Relaxed structures from a DFT study of an ordered monolayer of the thiol C6H6S (R-SH → RS* + H*, R = phenyl, H* on a surface anion) on bare α-Al2O3(0001)

They can include metastable forms, forms that only their symmetry keeps from distorting, and reference structures, such as a clean host or a free molecule. Many lattices were held, and may come from another functional. Learned potentials proposed many of the starting structures, and made any amorphous part.

A slab (16 Al, 12 C, 12 H, 24 O and 2 S atoms), relaxed in rev-vdW-DF2 with the first 10 atoms held:
66
Lattice="2.6948 7.7793 0 -4.4914 1.5559 0 0 0 30" pbc="T T F"
Al -4.49 1.556 1
Al -0.897 4.668 1
O -1.574 0.59 1.137
O -3.192 2.625 1.137
O -0.621 3.009 1.137
O -2.472 5.258 1.137
O 0.401 5.737 1.137
O -1.519 7.677 1.137
Al -3.592 4.149 2.002
Al 0.001 7.261 2.002
Al -1.797 2.074 2.299
Al 1.796 5.185 2.299
O -0.217 1.625 3.302
O -2.194 3.664 3.309
O 0.612 4.043 3.287
O -1.115 6.292 3.303
O 1.399 6.775 3.309
O -0.287 8.711 3.286
Al -4.485 1.558 4.181
Al -0.892 4.668 4.183
Al 0.896 2.586 4.64
Al -0.002 7.253 4.638
O -1.423 0.511 5.486
O -3.396 2.484 5.506
O -0.606 3.244 5.52
O -2.321 5.18 5.489
O 0.197 5.595 5.509
O -1.504 7.911 5.516
Al -1.784 2.11 6.427
Al -2.676 6.779 6.424
Al -0.993 4.671 6.792
Al 2.598 7.782 6.787
O -2.158 3.537 7.548
O 1.434 6.645 7.545
O -0.469 1.532 7.647
O -1.365 6.198 7.658
O 0.511 4.176 7.908
O -0.388 8.844 7.887
Al -3.647 3.987 8.361
Al -0.05 7.106 8.366
H -2.969 1.635 8.714
H 0.657 4.762 8.712
S -2.766 3.245 10.27
S 0.885 6.496 10.297
H -1.9 5.802 11.253
H -0.167 3.673 11.434
C -3.619 3.365 11.82
C 0.029 6.585 11.853
C -1.286 6.165 12.08
C 0.071 2.903 12.171
H -2.671 1.553 12.516
H 1.833 7.349 12.746
C -3.294 2.406 12.788
C 0.811 7.022 12.931
C -1.799 6.195 13.379
C -0.389 3.029 13.483
H -2.823 5.868 13.553
H -1.004 3.889 13.748
C -3.737 2.555 14.103
C 0.296 7.03 14.227
C -0.041 2.089 14.455
C -1.015 6.616 14.455
H -3.457 1.803 14.844
H 0.932 7.363 15.051
H -0.393 2.212 15.483
H -1.435 6.619 15.465

A slab (16 Al, 12 C, 12 H, 24 O and 2 S atoms), relaxed in rev-vdW-DF2 with the first 10 atoms held:
66
Lattice="2.6948 7.7793 0 -4.4914 1.5559 0 0 0 30" pbc="T T F"
Al -4.49 1.556 1
Al -0.897 4.668 1
O -1.574 0.59 1.137
O -3.192 2.625 1.137
O -0.621 3.009 1.137
O -2.472 5.258 1.137
O 0.401 5.737 1.137
O -1.519 7.677 1.137
Al -3.592 4.149 2.002
Al 0.001 7.261 2.002
Al -1.795 2.075 2.297
Al -2.695 6.74 2.301
O -0.215 1.615 3.296
O -2.196 3.661 3.306
O 0.612 4.043 3.287
O -1.115 6.295 3.295
O 1.398 6.782 3.31
O -0.277 8.714 3.304
Al -0.895 4.678 4.19
Al -1.793 9.328 4.167
Al -3.583 4.162 4.627
Al -0.006 7.24 4.655
O -1.416 0.523 5.532
O -3.431 2.502 5.53
O -0.613 3.196 5.481
O -2.281 5.15 5.487
O 0.218 5.604 5.492
O -1.511 7.892 5.524
Al -1.821 2.132 6.364
Al 1.784 5.154 6.538
Al -0.899 4.645 6.796
Al 2.643 7.726 6.752
O -2.073 3.487 7.562
O 1.51 6.676 7.599
O 0.603 4.204 7.679
O -1.318 6.154 7.699
O -3 1.046 7.816
O -0.336 1.508 7.834
Al -3.429 4.249 8.38
Al 0 7.029 8.403
H -2.964 1.613 8.636
H -0.789 1.224 8.676
S -2.721 3.516 10.348
S 1.028 7.273 10.356
H -0.002 4.25 11.176
H -1.776 6.616 11.245
C -3.517 3.99 11.859
C 0.139 7.42 11.881
C 0.203 3.591 12.022
C -1.181 7 12.078
H -0.772 0.405 12.819
H -2.622 2.294 12.842
C -3.228 3.19 12.972
C 0.894 7.864 12.976
C -0.288 3.912 13.289
H -0.893 4.809 13.411
C -1.731 7.051 13.36
H 1.732 5.168 13.508
C -3.697 3.537 14.239
C 0.343 7.886 14.257
C 0.007 3.119 14.401
C -0.977 7.484 14.453
H -3.449 2.897 15.091
H 0.957 8.229 15.094
H -0.382 3.397 15.384
H -1.427 7.505 15.45

A slab (16 Al, 12 C, 12 H, 24 O and 2 S atoms), relaxed in rev-vdW-DF2 with the first 10 atoms held:
66
Lattice="2.6948 7.7793 0 -4.4914 1.5559 0 0 0 30" pbc="T T F"
Al -4.49 1.556 1
Al -0.897 4.668 1
O -1.574 0.59 1.137
O -3.192 2.625 1.137
O -0.621 3.009 1.137
O -2.472 5.258 1.137
O 0.401 5.737 1.137
O -1.519 7.677 1.137
Al -3.592 4.149 2.002
Al 0.001 7.261 2.002
Al -1.796 2.075 2.297
Al -2.694 6.74 2.3
O -0.217 1.628 3.295
O -2.192 3.66 3.313
O 0.611 4.04 3.3
O -1.111 6.284 3.295
O 1.397 6.78 3.303
O -0.277 8.717 3.291
Al -4.483 1.562 4.173
Al -0.9 4.667 4.187
Al 0.886 2.594 4.641
Al 0.021 7.25 4.639
O -1.513 7.887 5.448
O -1.38 0.512 5.504
O -3.424 2.522 5.512
O -2.302 5.158 5.494
O 0.216 5.577 5.505
O -0.601 3.199 5.573
Al -2.641 6.765 6.407
Al -1.875 2.077 6.452
Al -0.94 4.656 6.797
Al -1.809 9.275 6.775
O 1.477 6.633 7.543
O -2.969 1.084 7.627
O -2.076 3.527 7.587
O -1.32 6.191 7.651
O -0.374 1.488 7.889
O 0.578 4.161 7.914
Al -0.049 7.241 8.267
Al -3.437 4.033 8.519
H 0.788 4.823 8.626
H -0.922 1.206 8.675
S 1.007 7.034 10.231
S -2.599 3.628 10.502
H -1.741 6.51 11.303
H 0.093 4.34 11.393
C 0.21 7.318 11.79
C -3.426 4.055 12.011
C -1.103 6.931 12.083
C 0.297 3.65 12.215
H -0.646 0.342 12.584
C 1.026 7.819 12.814
H -2.547 2.314 12.927
C -3.144 3.21 13.094
C -1.582 7.055 13.389
C -0.187 3.931 13.494
H -0.786 4.827 13.648
H -2.604 6.749 13.611
C 0.548 7.91 14.121
C -3.607 3.516 14.372
C -0.761 7.531 14.413
C 0.111 3.102 14.577
H 1.21 8.29 14.903
H -3.36 2.847 15.202
H -1.148 7.602 15.433
H -0.267 3.351 15.572

A slab (24 Al, 12 C, 12 H, 36 O and 2 S atoms), relaxed in rev-vdW-DF2 with the first 15 atoms held:
86
Lattice="2.6948 7.7793 0 -5.3896 6.2234 0 0 0 30" pbc="T T F"
Al -0.897 4.668 1
Al -5.389 6.224 1
Al -1.796 9.335 1
O -0.621 3.009 1.137
O -2.472 5.258 1.137
O 0.401 5.737 1.137
O -4.091 7.293 1.137
O -1.519 7.677 1.137
O 1.121 8.369 1.137
O -3.37 9.925 1.137
O -0.498 10.404 1.137
O -2.417 12.344 1.137
Al 0.899 2.594 2.002
Al -3.592 4.149 2.002
Al 0.001 7.261 2.002
Al -1.795 2.074 2.301
Al -2.696 6.745 2.299
Al -3.591 11.411 2.301
O -0.216 1.628 3.296
O -2.196 3.667 3.291
O 0.624 4.046 3.306
O -3.873 5.602 3.297
O -1.12 6.29 3.305
O 1.399 6.781 3.285
O -3.089 8.346 3.302
O -0.288 8.712 3.301
O -2.017 10.954 3.31
Al -0.896 4.66 4.174
Al 2.694 7.779 4.179
Al -1.797 9.332 4.201
Al 0.905 2.616 4.649
Al 0.001 7.257 4.629
Al -0.914 11.926 4.631
O -0.639 3.244 5.503
O -2.279 5.119 5.5
O 0.237 5.636 5.496
O -4.25 7.205 5.48
O -1.537 7.913 5.517
O 1.31 8.263 5.468
O -0.662 10.31 5.512
O -2.416 12.573 5.5
O -3.179 9.815 5.583
Al -2.69 6.695 6.369
Al 0.913 9.815 6.41
Al -3.568 11.445 6.558
Al -0.858 4.727 6.759
Al -5.37 6.262 6.783
Al -1.756 9.419 6.823
O -0.388 1.614 7.568
O -3.826 5.878 7.629
O -1.296 6.298 7.587
O 0.609 4.277 7.7
O 1.59 6.724 7.686
O -0.252 8.934 7.682
O -2.143 10.938 7.713
O -2.062 3.635 7.785
O -2.95 8.326 7.883
Al 0.028 7.287 8.149
Al 0.764 2.668 8.334
Al -3.706 4.313 8.375
H -2.582 7.689 8.536
H -1.677 3.195 8.59
H -0.566 4.921 9.763
H 0.99 6.814 10.197
C -0.94 5.811 10.267
S -0.039 2.253 10.389
C -0.089 6.932 10.397
S -3.365 4.439 10.619
H -3.268 10.528 10.646
C -2.249 5.83 10.77
C -0.528 8.074 11.101
H 0.133 8.938 11.205
C -2.639 6.952 11.522
C -3.886 10.516 11.55
C 0.424 3.402 11.651
C -1.789 8.055 11.686
H -3.628 6.961 11.983
H -2.127 8.904 12.28
H -2.77 12.097 12.48
C 1.779 5.185 12.588
C -0.367 3.419 12.813
H -1.219 2.74 12.892
C 0.985 5.204 13.736
C -0.09 4.316 13.843
H 1.199 5.91 14.54
H -0.723 4.324 14.733

A slab (24 Al, 12 C, 12 H, 36 O and 2 S atoms), relaxed in rev-vdW-DF2 with the first 15 atoms held:
86
Lattice="1.7966 12.4468 0 -4.4914 1.5559 0 0 0 30" pbc="T T F"
Al -4.49 1.556 1
Al -0.897 4.668 1
Al -1.796 9.335 1
O -1.574 0.59 1.137
O -3.192 2.625 1.137
O -0.621 3.009 1.137
O -2.472 5.258 1.137
O 0.401 5.737 1.137
O -1.519 7.677 1.137
O 1.121 8.369 1.137
O -0.498 10.404 1.137
O -2.417 12.344 1.137
Al -3.592 4.149 2.002
Al 0.001 7.261 2.002
Al -0.897 11.929 2.002
Al -1.798 2.073 2.307
Al -2.695 6.741 2.295
Al 0.901 9.858 2.3
O -0.224 1.622 3.316
O -2.197 3.664 3.298
O -3.882 5.596 3.293
O -1.114 6.288 3.292
O -3.087 8.336 3.291
O -0.278 8.716 3.289
O -2.013 10.963 3.302
O 0.501 11.456 3.303
O -1.182 13.381 3.31
Al -0.902 4.657 4.171
Al -1.784 9.344 4.179
Al 1.793 12.447 4.201
Al 0.008 7.253 4.606
Al -3.61 4.136 4.652
Al -0.9 11.951 4.656
O -3.365 2.511 5.515
O -0.622 3.234 5.549
O -2.306 5.171 5.474
O 0.219 5.619 5.488
O -1.502 7.915 5.469
O -3.183 9.805 5.48
O -0.674 10.313 5.508
O -2.449 12.569 5.515
O 0.398 12.921 5.572
Al -2.655 6.788 6.369
Al 0.896 9.811 6.402
Al -1.802 2.077 6.598
Al -4.464 1.606 6.792
Al -0.974 4.673 6.751
Al -1.802 9.369 6.811
O -1.301 6.236 7.588
O -2.221 10.929 7.62
O -2.998 1.117 7.719
O -0.381 1.548 7.708
O -2.067 3.603 7.702
O -3.864 5.784 7.718
O -2.956 8.211 7.654
O -0.271 8.941 7.666
O 0.625 11.374 7.811
Al -0.019 7.292 8.094
Al -3.605 4.069 8.39
H -3.651 6.413 8.448
Al -1.022 11.965 8.37
H 0.998 10.863 8.569
H -1.066 4.948 9.613
H -1.222 7.418 9.942
C -0.306 5.46 10.2
C -0.337 6.869 10.314
S -1.3 11.359 10.503
S -3.624 4.512 10.651
C -3.809 6.262 10.857
H -3.106 1.812 10.976
C 0.564 7.543 11.154
H 0.54 8.633 11.227
C -0.409 12.41 11.633
C -2.427 1.344 11.693
C -2.978 6.949 11.77
C -3.029 8.34 11.906
H -2.25 6.376 12.35
H 0.635 10.734 12.518
H -2.333 8.84 12.583
C 0.44 11.808 12.576
C -1.815 2.108 12.686
H -2.004 3.184 12.713
C -0.988 1.506 13.634
C 1.042 12.577 13.572
H 1.712 12.098 14.29
H -0.511 2.109 14.411

A slab (24 Al, 12 C, 12 H, 36 O and 2 S atoms), relaxed in rev-vdW-DF2 with the first 15 atoms held:
86
Lattice="2.6948 7.7793 0 -5.3896 6.2234 0 0 0 30" pbc="T T F"
Al -0.897 4.668 1
Al -5.389 6.224 1
Al -1.796 9.335 1
O -0.621 3.009 1.137
O -2.472 5.258 1.137
O 0.401 5.737 1.137
O -4.091 7.293 1.137
O -1.519 7.677 1.137
O 1.121 8.369 1.137
O -3.37 9.925 1.137
O -0.498 10.404 1.137
O -2.417 12.344 1.137
Al 0.899 2.594 2.002
Al -3.592 4.149 2.002
Al 0.001 7.261 2.002
Al -1.797 2.076 2.301
Al 1.795 5.185 2.298
Al -2.693 6.743 2.302
O -0.22 1.627 3.309
O -2.188 3.673 3.307
O 0.609 4.044 3.299
O -3.874 5.6 3.298
O -1.111 6.283 3.308
O 1.401 6.773 3.305
O -3.097 8.334 3.294
O -0.284 8.711 3.282
O -2.018 10.965 3.292
Al 0.002 0.005 4.183
Al -0.889 4.663 4.203
Al -1.795 9.341 4.168
Al 0.883 2.577 4.649
Al -3.58 4.151 4.631
Al -0.005 7.263 4.63
O -2.305 5.171 5.533
O 0.212 5.61 5.536
O -4.272 7.152 5.517
O -1.534 7.893 5.467
O 1.294 8.261 5.487
O -3.22 9.829 5.476
O -0.694 10.299 5.469
O -2.4 12.584 5.513
O -0.616 3.244 5.558
Al -2.661 6.777 6.447
Al -3.555 11.439 6.373
Al 0.866 9.862 6.502
Al -0.967 4.675 6.832
Al 2.624 7.765 6.779
Al -1.848 9.335 6.757
O -0.404 1.52 7.622
O -2.979 8.203 7.617
O -0.324 8.929 7.611
O -2.274 10.874 7.581
O -2.08 3.561 7.693
O -1.294 6.218 7.714
O 1.48 6.627 7.673
O -3.917 5.707 7.848
O 0.567 4.158 7.914
Al -0.036 7.334 8.194
Al -4.5 8.631 8.346
Al -0.952 11.7 8.351
H 0.964 4.833 8.512
H -3.831 6.263 8.674
H 0.974 9.656 9.467
H -1.067 8.398 10.041
C 1.05 8.831 10.17
H -1.444 4.401 10.433
C -0.09 8.027 10.397
S -4.294 7.837 10.469
S -1.589 11.289 10.464
C -0.433 0.779 10.82
C -1.68 3.943 11.4
C -0.056 7.024 11.39
C -2.976 3.464 11.642
H -0.957 6.452 11.617
C 2.267 7.572 11.818
H 0.329 4.134 12.139
C 1.118 6.828 12.108
C -0.684 3.798 12.366
H -4.896 5.824 12.373
H 1.157 6.08 12.902
C -0.559 10.634 12.881
H -1.562 10.24 13.068
C -0.962 3.189 13.59
C -2.255 2.723 13.843
H -0.174 3.066 14.336
H 0.208 10.015 14.794

A slab (16 Al, 6 C, 6 H, 24 O and 1 S atoms), relaxed in rev-vdW-DF2 with the first 10 atoms held:
53
Lattice="2.6948 7.7793 0 -4.4914 1.5559 0 0 0 30" pbc="T T F"
Al -4.49 1.556 1
Al -0.897 4.668 1
O -1.574 0.59 1.137
O -3.192 2.625 1.137
O -0.621 3.009 1.137
O -2.472 5.258 1.137
O 0.401 5.737 1.137
O -1.519 7.677 1.137
Al -3.592 4.149 2.002
Al 0.001 7.261 2.002
Al -1.794 2.076 2.303
Al 1.797 5.187 2.3
O -0.212 1.625 3.307
O -2.194 3.673 3.3
O 0.616 4.042 3.309
O -1.121 6.288 3.296
O 1.401 6.78 3.288
O -0.281 8.716 3.293
Al -0.902 4.67 4.184
Al -1.792 9.327 4.186
Al 0.004 7.258 4.621
Al 0.893 2.603 4.65
O -1.371 0.482 5.469
O -3.348 2.533 5.525
O -0.658 3.233 5.522
O -2.292 5.143 5.549
O 0.221 5.636 5.482
O -1.499 7.898 5.497
Al -1.778 2.01 6.419
Al 1.803 5.218 6.507
Al -4.457 1.582 6.802
Al -0.882 4.732 6.766
O -0.387 1.591 7.634
O 0.614 4.263 7.625
O 1.571 6.713 7.625
O -2.936 1.157 7.697
O -1.287 6.233 7.694
O -2.063 3.637 7.893
Al 0.022 7.274 8.127
Al 0.764 2.698 8.317
H -1.621 3.208 8.671
H 1.632 5.292 9.541
H 1.397 7.71 10.058
C 0.821 5.62 10.189
C 0.631 7.001 10.41
S 0.074 2.926 10.494
C -0.045 4.681 10.77
C -0.384 7.455 11.273
H -0.507 8.524 11.461
C -1.045 5.149 11.642
C -1.204 6.515 11.897
H -1.721 4.431 12.112
H -1.993 6.843 12.577

A slab (16 Al, 6 C, 6 H, 24 O and 1 S atoms), relaxed in rev-vdW-DF2 with the first 10 atoms held:
53
Lattice="2.6948 7.7793 0 -4.4914 1.5559 0 0 0 30" pbc="T T F"
Al -4.49 1.556 1
Al -0.897 4.668 1
O -1.574 0.59 1.137
O -3.192 2.625 1.137
O -0.621 3.009 1.137
O -2.472 5.258 1.137
O 0.401 5.737 1.137
O -1.519 7.677 1.137
Al -3.592 4.149 2.002
Al 0.001 7.261 2.002
Al -1.795 2.075 2.301
Al -2.694 6.741 2.301
O -0.213 1.618 3.297
O -2.196 3.664 3.302
O 0.612 4.044 3.296
O -1.113 6.292 3.291
O 1.401 6.782 3.3
O -0.277 8.717 3.307
Al -0.899 4.674 4.189
Al 2.694 7.777 4.182
Al 0.9 2.603 4.632
Al 0.011 7.252 4.636
O -1.375 0.499 5.52
O -3.404 2.52 5.535
O -0.63 3.196 5.496
O -2.274 5.143 5.488
O 0.224 5.624 5.496
O -1.507 7.879 5.502
Al -1.829 2.095 6.42
Al -2.691 6.718 6.49
Al -0.892 4.636 6.792
Al -1.752 9.277 6.782
O 0.645 4.216 7.613
O -2.903 1.075 7.706
O -2.027 3.514 7.666
O -1.302 6.158 7.7
O 1.593 6.678 7.651
O -0.311 1.54 7.785
Al 0.012 7.173 8.129
Al -3.449 4.259 8.339
H -0.98 1.506 8.506
H 1.759 5.274 9.544
H 1.343 7.653 10.114
C 0.933 5.527 10.206
C 0.621 6.885 10.433
S 0.541 2.786 10.567
C 0.182 4.508 10.813
C -0.406 7.242 11.33
H -0.619 8.295 11.532
C -0.831 4.882 11.714
C -1.115 6.229 11.97
H -1.411 4.106 12.214
H -1.914 6.48 12.67

A slab (16 Al, 6 C, 6 H, 24 O and 1 S atoms), relaxed in rev-vdW-DF2 with the first 10 atoms held:
53
Lattice="2.6948 7.7793 0 -4.4914 1.5559 0 0 0 30" pbc="T T F"
Al -4.49 1.556 1
Al -0.897 4.668 1
O -1.574 0.59 1.137
O -3.192 2.625 1.137
O -0.621 3.009 1.137
O -2.472 5.258 1.137
O 0.401 5.737 1.137
O -1.519 7.677 1.137
Al -3.592 4.149 2.002
Al 0.001 7.261 2.002
Al -1.794 2.073 2.301
Al 1.797 5.189 2.301
O -0.215 1.621 3.306
O -2.194 3.669 3.294
O 0.617 4.043 3.297
O -1.118 6.291 3.299
O 1.401 6.784 3.294
O -0.281 8.714 3.304
Al -0.9 4.667 4.17
Al -1.793 9.33 4.2
Al 0.901 2.602 4.639
Al -0.003 7.26 4.631
O -1.379 0.481 5.501
O -3.368 2.535 5.521
O -0.638 3.227 5.499
O -2.284 5.139 5.525
O 0.246 5.629 5.478
O -1.514 7.906 5.517
Al -1.79 2.035 6.406
Al -2.682 6.764 6.516
Al -0.847 4.713 6.731
Al 0.005 0.042 6.837
O -1.269 6.217 7.614
O -2.942 1.174 7.684
O -0.389 1.622 7.686
O -2.034 3.594 7.733
O 0.62 4.253 7.667
O 1.553 6.719 7.722
Al -0.029 7.293 8.137
Al 0.849 2.673 8.329
H -1.661 3.091 8.494
H 1.713 5.241 9.547
H -1.013 8.461 10.055
C -1.967 6.52 10.216
C -0.907 7.429 10.422
S -3.26 4.058 10.569
C -1.961 5.259 10.826
C 0.142 7.106 11.304
H 0.945 7.823 11.49
C -0.914 4.959 11.718
C 0.118 5.872 11.957
H -0.902 3.99 12.22
H 0.918 5.606 12.65
